Relaxed structures: amorphous As37Se46Te17

A learned potential made each cell by melting and quenching, and DFT then relaxed it at 0 K.

A cell of the glass, with its volume free (As36Se45Te17), relaxed in r2SCAN+rVV10:
98
Lattice="14.4723 0 0 0 14.4723 0 0 0 14.4723" pbc="T T T"
As 12.371 4.939 0.409
As 13.624 14.281 0.4
Se 4.94 4.07 0.516
Se 4.703 12.672 0.465
As 2.812 14.188 0.629
Te 8.814 0.407 0.7
Te 3.055 9.097 0.692
As 2.781 3.075 0.845
Se 11.947 12.588 0.755
As 5.532 8.066 1
Se 3.983 6.253 1.057
As 1.209 5.032 1.306
Se 13.923 3.366 1.417
Se 12.815 8.578 1.35
Se 0.911 12.996 1.494
Se 8.639 10.437 1.69
As 10.605 7.767 1.879
Se 11.247 5.496 2.516
As 4.063 0.42 2.741
Te 2.929 10.643 2.938
As 6.561 10.756 2.916
Se 7.814 14.133 2.914
Te 7.861 5.508 3.102
As 11.354 13.029 3.062
Se 12.116 0.851 3.208
Se 2.873 2.47 3.176
Se 5.98 8.433 3.355
Te 9.159 3.065 3.53
As 6.843 1.815 3.586
As 1.218 8.861 3.845
Te 1.103 5.252 3.917
As 10.934 9.037 4.033
Se 5.618 4.788 4.09
Se 13.296 12.006 4.095
Se 2.777 7.086 4.34
Se 12.662 7.505 4.715
Se 3.227 13.724 4.686
Se 7.163 11.501 5.14
As 1.314 0.617 5.294
As 12.265 0.913 5.599
Se 9.176 8.498 5.639
As 9.712 6.201 6.001
As 5.849 6.285 5.983
Te 6.433 1.327 6.158
Te 0.874 10.018 6.164
As 12.992 13.053 6.23
Te 9.941 0.015 6.378
Se 4.08 9.611 6.552
Se 2.346 2.343 6.688
Se 13.549 4.468 6.721
As 8.76 2.356 6.792
As 13.214 8.535 6.797
As 6.495 9.812 6.795
Se 0.728 13.585 7.048
Se 7.736 5.454 7.222
Se 4.17 5.308 7.421
Te 0.228 6.52 7.669
As 11.558 4.185 8.03
Se 10.601 11.118 8.012
As 3.829 11.417 8.136
Se 10.858 6.461 8.167
Se 6.18 11.357 8.644
Te 2.934 1.26 8.888
Se 8.396 2.117 9.248
Se 13.905 10.9 9.239
As 5.534 5.351 9.411
As 12.025 12.475 9.419
As 10.559 1.275 9.76
As 0.486 1.482 9.919
As 0.36 3.981 9.883
As 10.86 9.593 9.923
Se 2.769 10.181 9.98
Se 5.19 7.628 10.197
Se 8.567 9.006 10.184
Se 12.432 4.032 10.286
As 1.283 12.058 10.281
Se 3.828 4.473 10.91
Te 8.91 5.467 11.326
Se 4.677 13.29 11.263
Se 10.995 11.563 11.408
Te 7.11 13.944 11.694
Se 10.312 0.424 11.819
Te 1.313 7.28 11.82
As 3.955 6.614 12.019
Se 0.988 1.111 12.236
As 8.922 7.894 12.313
Te 0.671 4.684 12.42
Te 11.532 7.522 12.403
As 13.906 13.715 12.43
Se 7.516 2.879 12.559
Se 6.272 10.226 12.739
Se 0.913 11.823 12.652
As 4.216 11.485 12.882
Se 12.272 9.582 13.739
As 6.652 0.991 13.824
As 8.914 4.406 13.759
Se 11.037 3.187 13.881
Te 7.948 11.763 13.996

A cell of the glass, with its volume free (As38Se47Te17), relaxed in r2SCAN+rVV10:
102
Lattice="14.4772 0 0 0 14.4772 0 0 0 14.4772" pbc="T T T"
As 0.268 2.77 0.075
Se 10.759 8.065 0.265
Te 12.912 0.986 0.648
Se 2.494 1.983 0.55
Se 8.551 6.998 0.637
As 3.55 10.15 0.58
As 12.289 11.713 0.614
As 0.245 8.748 0.662
Te 0.208 12.928 0.7
Se 8.678 10.644 0.776
As 13.775 5.033 0.946
As 4.092 6.977 1.123
As 6.702 4.25 1.407
As 7.282 8.819 1.538
As 7.015 12.268 1.494
Te 10.106 0.201 1.873
Se 0.932 10.68 1.943
Se 5.549 2.185 2.046
Te 10.605 4.15 2.056
Te 1.199 5.994 2.299
As 3.4 3.145 2.535
Se 5.637 5.973 2.742
Se 8.338 3.619 3.094
Se 8.185 13.5 3.194
Se 14.227 2.877 3.301
Se 11.229 9.453 3.357
Se 4.061 12.163 3.458
As 13.476 0.593 3.616
Te 11.613 5.879 4.018
As 11.129 1.365 4.057
Se 8.278 7.544 4.254
Se 3.084 1.596 4.351
As 10.784 11.687 4.4
Se 4.79 8.583 4.83
As 13.907 9.818 4.798
As 2.051 12.497 4.833
As 5.517 10.963 4.893
As 1.133 2.765 5.297
As 10.298 8.44 5.324
Se 13.054 11.982 5.377
Se 1.752 10.223 5.532
Se 6.467 14.254 5.78
As 8.275 1.346 5.942
Se 14.404 0.863 6.045
As 6.841 8.242 6.035
Te 4.997 4.127 6.064
Te 10.493 14.312 6.117
Se 9.557 10.659 6.177
Te 10.455 4.8 6.271
As 0.011 6.774 6.601
Se 13.234 8.804 6.921
Se 3.159 13.206 6.859
As 12.848 3.91 7.039
As 4.218 11.03 7.065
Te 6.514 6.048 7.438
Se 2.194 7.28 7.478
As 6.031 13.873 8.13
Se 8.111 2.078 8.232
Te 4.527 2.476 8.2
Se 6.139 11.504 8.439
Se 13.548 5.678 8.527
Se 12.22 2.369 8.76
Te 1.834 2.32 8.959
As 8.279 14.29 9.056
As 10.099 7.236 9.375
Te 0.459 10.939 9.55
As 14.333 13.517 9.493
Se 11.871 13.419 9.566
Se 9.575 4.903 9.699
As 1.769 7.901 9.769
Te 4.283 8.577 10.142
Se 9.746 11.039 10.142
As 4.435 5.932 10.328
Se 7.916 7.948 10.258
Se 3.358 13.589 10.436
As 11.644 3.962 10.495
Se 7.011 0.08 11.104
Se 2.146 5.869 11.11
Se 11.696 7.838 11.089
As 11.815 11.697 11.233
As 2.448 2.836 11.455
As 3.243 11.535 11.683
Te 10.524 1.938 11.81
As 8.77 9.577 11.827
Te 6.379 3.28 11.934
Se 0.056 13.658 11.912
Se 3.613 0.752 12.093
Se 0.128 2.69 12.133
Se 6.686 10.828 12.064
As 0.801 11.396 12.173
As 8.082 12.816 12.374
As 5.815 5.788 12.452
As 11.308 6.429 13.03
Se 13.732 6.272 13.348
Se 11.034 12.798 13.342
Te 8.775 3.299 13.382
Se 2.188 8.758 13.583
Se 12.938 9.752 13.791
Se 3.861 12.235 13.936
Se 4.091 5.149 14.043
Se 5.498 8.601 14.168
Se 7.186 13.971 14.284

A cell of the glass, with its volume free (As36Se45Te17), relaxed in r2SCAN+rVV10:
98
Lattice="14.3819 0 0 0 14.3819 0 0 0 14.3819" pbc="T T T"
Se 2.714 7.236 0.095
Se 6.105 7.577 0.073
As 12.842 13.771 0.242
Se 9.449 1.191 0.325
Se 8.323 10.092 0.558
Se 10.679 7.065 0.704
Se 0.361 12.418 0.951
Se 4.29 2.136 1.129
Se 11.604 11.868 1.1
Se 6.364 13.483 1.301
As 8.777 13.65 1.648
Se 12.529 1.005 2.005
As 5.92 3.741 1.954
Te 9.426 4.441 2.014
Te 2.029 14.008 1.96
As 9.786 8.871 2.086
Se 14.039 8.539 2.653
As 1.581 9.997 2.686
Se 13.234 4.918 2.826
As 0.25 1.594 3.017
Se 7.817 7.865 3.081
Te 7.841 2.408 3.197
As 1.17 5.39 3.273
Se 4.632 4.618 3.777
Se 4.188 11.815 3.889
Se 2.903 8.467 4
As 8.798 5.927 4.103
As 3.11 2.811 4.336
Se 7.386 11.923 4.411
As 0.762 7.467 4.535
Se 0.594 11.333 4.475
As 2.179 13.077 4.532
Se 10.657 11.036 4.555
As 12.195 13.126 4.551
Se 10.814 7.124 4.661
Se 10.188 0.104 4.924
Se 14.278 0.754 5.146
As 12.52 5.468 5.068
Te 11.208 3.226 5.323
Se 1.597 4.326 5.417
As 5.521 12.859 5.6
As 9.244 12.438 5.881
Se 6.116 7.658 6.025
Se 4.043 1.723 6.299
Se 12.385 12.319 6.837
Te 8.01 9.141 6.855
Te 8.139 2.959 6.959
Te 12.962 8.45 7.191
Se 2.621 7.867 7.306
Se 5.024 11.247 7.396
Te 12.15 2.707 7.817
Se 5.064 4.939 7.812
As 2.302 2.161 7.935
Te 6.784 0.721 8.002
As 9.402 7.319 8.093
As 4.885 7.375 8.08
As 13.758 13.885 8.069
Te 1.51 12.364 8.246
Se 10.954 9.152 8.621
Te 13.865 6.383 8.782
Te 9.713 3.4 9.141
As 3.283 4.117 9.245
As 5.888 12.473 9.279
As 8.908 14.205 9.314
As 1.9 7.154 9.479
Se 8.241 11.901 9.551
As 0.109 10.55 9.671
Te 3.108 0.442 9.766
Se 7.867 7.462 9.984
Te 12.156 13.045 10.09
As 7.262 5.165 10.45
Se 0.493 3.571 10.667
Se 1.805 9.237 10.715
Se 4.71 11.043 10.809
Te 4.565 2.584 10.952
Se 5.107 5.94 11.299
As 13.921 1.473 11.438
Se 8.202 0.7 11.468
As 12.516 8.434 11.478
Se 11.237 6.368 11.632
Te 14.009 11.996 11.794
Te 11.668 2.601 12.223
Se 10.682 9.692 12.37
As 10.295 0.337 12.578
As 1.751 3.695 12.791
Se 8.038 4.71 12.772
As 0.908 6.876 12.916
As 9.573 7.59 12.93
As 5.62 11.944 12.887
Se 4.284 13.987 12.915
As 4.293 8.491 13.137
Se 1.037 1.479 13.395
As 5.822 5.339 13.563
Se 13.694 8.485 13.621
Se 0.087 4.912 14.084
As 5.932 0.898 14.165
Se 4.118 10.625 14.283
As 9.533 12.086 14.252

A cell of the glass, with its volume free (As38Se47Te17), relaxed in r2SCAN+rVV10:
102
Lattice="14.5368 0 0 0 14.5368 0 0 0 14.5368" pbc="T T T"
Se 13.541 7.007 0.111
Se 13.216 0.367 0.389
As 3.221 6.57 0.359
As 1.49 12.007 0.448
Se 7.819 0.546 0.509
As 5.323 0.515 0.557
Se 13.773 10.854 0.653
Se 10.026 12.113 1.146
As 0.984 14.499 1.057
As 0.223 8.609 1.395
As 10.052 2.341 1.473
Se 8.285 3.85 2.135
Te 0.918 3.141 2.346
Se 4.774 3.816 2.304
Se 11.718 3.983 2.277
As 9.937 5.628 2.356
Te 4.574 8.921 2.439
As 9.45 10.12 2.398
Se 6.207 10.949 2.403
As 8.541 13.627 2.366
Se 2.346 6.614 2.613
Se 4.788 0.043 2.843
As 12.839 11.344 3.007
Te 6.591 7.194 3.12
Se 11.661 9.249 3.079
Se 10.151 0.682 3.292
As 2.83 4.411 3.625
As 5.604 2.112 3.847
Te 13.689 14.267 3.913
As 1.321 12.815 4.136
Se 0.141 10.659 4.375
Se 9.07 11.345 4.475
Te 14.472 2.383 4.838
As 12.964 5.894 4.846
As 6.694 11.019 4.769
Se 3.769 1.874 5.385
As 11.519 3.99 5.574
Se 0.523 5.123 5.611
Se 9.552 5.421 5.608
Te 6.866 8.462 5.575
Se 7.676 0.024 6.194
As 9.423 1.702 6.214
Te 4.294 6.296 6.224
Se 2.099 13.361 6.368
Se 12.584 7.388 6.718
As 10.161 7.474 6.738
Te 2.925 9.956 6.836
Te 11.027 12.471 6.818
Se 11.411 0.457 7.026
As 4.704 2.85 7.438
As 14.469 13.534 7.431
Se 3.202 4.648 7.861
Te 12.291 3.534 8.049
Se 5.25 12.849 7.99
As 4.307 8.17 8.11
Te 7.959 10.248 8.235
Se 8.547 2.788 8.256
Se 14.376 11.307 8.317
As 7.129 0.827 8.428
As 1.201 2.12 8.464
As 14.113 5.296 8.751
As 3.249 11.726 8.812
Se 3.49 1.484 8.994
Se 9.804 6.754 9.046
Te 7.414 7.7 9.167
Se 11.361 9.572 9.237
As 12.171 11.878 9.156
Se 0.484 0.061 9.522
Se 8.691 13.779 9.452
Te 2.349 7.513 9.774
As 13.499 8.548 9.774
As 6.452 11.851 9.846
Se 0.53 3.586 10.265
Se 12.816 6.351 10.547
Se 4.481 10.507 10.498
Se 10.351 3.017 11.041
As 6.428 2.987 11.363
Se 5.997 0.586 11.584
As 9.957 11.306 11.588
Se 11.524 14.453 11.58
Te 4.197 6.774 11.676
Se 8.119 5.669 11.824
As 8.343 14.466 11.806
Se 13.764 9.43 12.008
As 3.348 4.297 12.104
As 3.044 13.74 12.374
As 13.42 1.062 12.611
As 8.553 3.426 12.622
Se 1.274 12.157 12.593
As 0.434 7.426 12.711
Se 7.992 12.253 12.699
Se 11.841 12.366 12.68
Te 12.089 3.346 12.908
Te 10.369 9.166 13.134
Se 5.303 3.68 13.384
Se 7.824 8.943 13.64
Se 2.223 1.008 13.765
Se 1.849 4.754 13.949
As 7.792 6.586 14.065
As 2.03 8.677 14.188
Te 4.621 12.644 14.246
Se 10.127 6.257 14.508

A cell of the glass, with its volume free (As36Se45Te17), relaxed in r2SCAN+rVV10:
98
Lattice="14.3659 0 0 0 14.3659 0 0 0 14.3659" pbc="T T T"
Se 12.973 1.736 0.217
Se 9.939 3.9 0.563
Se 5.293 13.479 0.571
Se 2.022 3.8 0.719
As 14.056 4.653 0.734
As 13.459 10.041 0.683
As 3.17 0.382 0.758
Se 4.435 9.96 1.051
As 10.42 5.974 1.538
Se 14.287 6.818 1.592
As 7.94 3.068 1.782
As 12.68 0.271 2.171
Se 6.846 5.139 2.178
Se 1.806 13.364 2.24
Se 11.925 10.941 2.371
As 4.837 11.951 2.362
Se 7.947 8.371 2.643
As 2.788 9.04 2.594
Se 3.943 6.941 2.689
Se 10.42 0.724 2.919
Te 4.468 2.221 2.949
As 2.024 3.295 3.061
Se 7.18 11.908 3.069
Te 12.361 5.375 3.395
As 8.653 6.184 3.382
As 11.978 8.087 3.676
Se 13.532 1.809 3.859
As 13.785 11.113 3.903
Te 2.426 5.595 4.306
As 9.018 9.73 4.334
As 4.624 0.129 4.522
Se 3.854 9.927 4.62
As 2.22 13.825 4.599
Se 14.003 8.8 4.739
As 11.329 1.744 4.916
Se 10.558 4.035 4.906
Se 7.863 1.149 4.971
As 6.501 11.89 5.412
Se 10.441 8.158 5.523
Se 2.311 11.512 5.547
Te 12.206 12.387 5.555
Se 6.314 6.466 5.898
Te 5.385 4.077 6.083
Se 0.076 4.238 6.197
Se 7.443 9.782 6.155
Te 8.454 13.415 6.361
Se 4.616 0.931 6.827
As 6.816 2.007 7.007
Se 2.381 7.382 7.136
As 4.855 7.809 7.28
Te 14.299 12.808 7.314
As 0.868 2.353 7.449
As 9.705 5.529 7.959
Se 2.794 3.66 8.141
As 1.247 5.526 8.197
Se 14.125 10.595 8.532
As 11.878 2.511 8.94
Se 11.823 4.907 8.934
Se 9.105 11.392 8.906
Se 5.709 12.234 9
Se 9.883 7.669 9.061
Se 8.129 4.276 9.302
Se 5.317 6.779 9.36
Se 11.965 13.37 9.434
As 3.471 11.439 9.487
Te 2.406 13.815 9.538
Se 14.151 2.536 9.664
As 7.14 10.541 9.977
Te 9.494 13.781 10.01
As 3.5 8.135 10.207
As 12.43 11.072 10.253
Se 5.846 1.777 10.35
Se 13.242 7.936 10.485
As 4.506 3.567 10.787
As 10.973 7.039 11.129
Te 2.214 6.073 11.233
Te 10.72 2.051 11.321
As 3.63 0.29 11.747
Te 8.805 4.665 11.749
As 14.262 12.022 11.679
Se 2.621 2.425 11.88
Se 9.257 8.737 11.878
As 3.505 11.237 12.027
Se 4.691 9.112 12.054
Se 1.34 10.133 12.106
As 0.097 7.175 12.433
Te 7.34 11.637 12.423
As 9.965 11.782 12.6
Se 13.598 4.915 12.707
Te 7.107 6.593 12.71
As 12.027 0.304 12.94
Se 1.841 13.813 13.266
Te 5.175 4.61 13.416
Se 13.054 12.067 13.789
Te 6.605 2.325 13.951
Se 11.93 8.545 14.044
As 9.786 9.716 14.038
Te 9.834 13.891 14.194

A cell of the glass, with its volume free (As38Se47Te17), relaxed in r2SCAN+rVV10:
102
Lattice="14.4938 0 0 0 14.4938 0 0 0 14.4938" pbc="T T T"
As 2.131 12.361 0.255
As 12.949 1.163 0.83
As 9.811 11.042 0.844
As 12.813 7.82 0.934
Se 3.946 3.973 1.008
Se 0.685 7.586 1.12
Se 3.304 10.441 1.054
Se 9.077 5.671 1.346
Se 6.602 13.266 1.513
Te 6.967 1.415 1.602
Se 10.652 13.143 1.587
Se 0.339 2.345 1.802
Se 7.072 4.502 1.856
Se 11.049 2.055 2.135
Te 4.732 7.438 2.301
Se 12.651 5.385 2.446
Se 13.821 11.96 2.729
As 7.075 8.557 2.777
As 2.801 13.223 3.202
Se 1.816 4.886 3.545
As 9.816 6.474 3.498
As 1.18 7.25 3.525
Se 12.507 8.996 3.748
As 9.417 13.402 3.68
As 12.084 3.396 3.818
Te 0.395 13.914 3.937
As 0.196 10.087 4.023
Te 3.7 0.977 4.12
As 13.318 6.754 4.325
Te 6.389 10.583 4.295
Te 9.093 10.965 4.609
Se 7.844 7.265 4.675
Se 3.109 11.341 4.748
Te 9.801 4.232 4.848
Se 11.386 13.684 5.059
Te 6.529 0.857 5.172
Te 5.332 4.115 5.419
As 0.713 4.732 5.652
Te 4.573 6.838 5.684
Se 1.362 2.52 6.274
Se 14.3 10.693 6.296
Se 8.754 1.517 6.545
Te 2.054 6.747 6.836
As 1.907 11.853 6.786
As 9.917 13.991 6.994
Te 4.584 0.121 7.131
Se 12.268 2.373 7.226
Te 10.822 8.266 7.343
Se 6.625 11.343 7.929
As 5.897 3.799 7.972
Se 3.225 10.191 7.975
As 13.282 13.442 8.046
As 9.053 11.262 8.205
As 14.457 2.387 8.262
Se 6.411 6.16 8.321
As 12.563 5.501 8.371
Se 13.092 7.864 8.459
As 11.471 0.55 8.64
Se 3.609 3.696 8.731
As 9.389 4.613 8.991
Se 12.04 11.636 9.095
Se 0.139 4.608 9.243
Se 9.229 8.995 9.18
Se 5.551 0.14 9.497
Se 8.86 2.413 9.826
As 6.465 12.453 10.041
As 3.504 6.751 10.11
As 1.978 10.262 10.077
Se 8.876 12.851 10.055
Se 0.181 13.61 10.064
Se 7.795 5.875 10.26
Se 11.278 5.173 10.372
Se 1.469 7.974 10.633
Se 5.172 8.467 10.68
Se 2.041 1.925 10.999
As 4.049 3.224 11.044
As 13.095 12.247 11.227
Se 12.886 1.805 11.61
As 7.474 3.036 11.641
As 4 10.329 11.579
Se 3.285 5.331 12.059
Se 7.345 0.68 12.296
As 11.29 9.019 12.334
As 7.918 10.054 12.347
Te 11.596 14.219 12.313
Te 12.769 6.944 12.932
Se 0.956 10.935 13.122
Se 9.381 11.877 13.084
Se 3.836 13.249 13.187
As 1.559 1.444 13.31
Se 9.214 8.228 13.289
Se 9.177 3.457 13.37
As 2.672 9.229 13.449
As 12.786 3.046 13.687
As 6.194 12.719 13.726
Se 6.264 10.288 14.13
As 8.847 1.209 14.151
As 0.711 3.576 14.221
As 5.814 4.809 14.279
Se 5.429 7.239 14.322
Te 3.962 1.551 14.411
Te 12.279 10.404 14.471
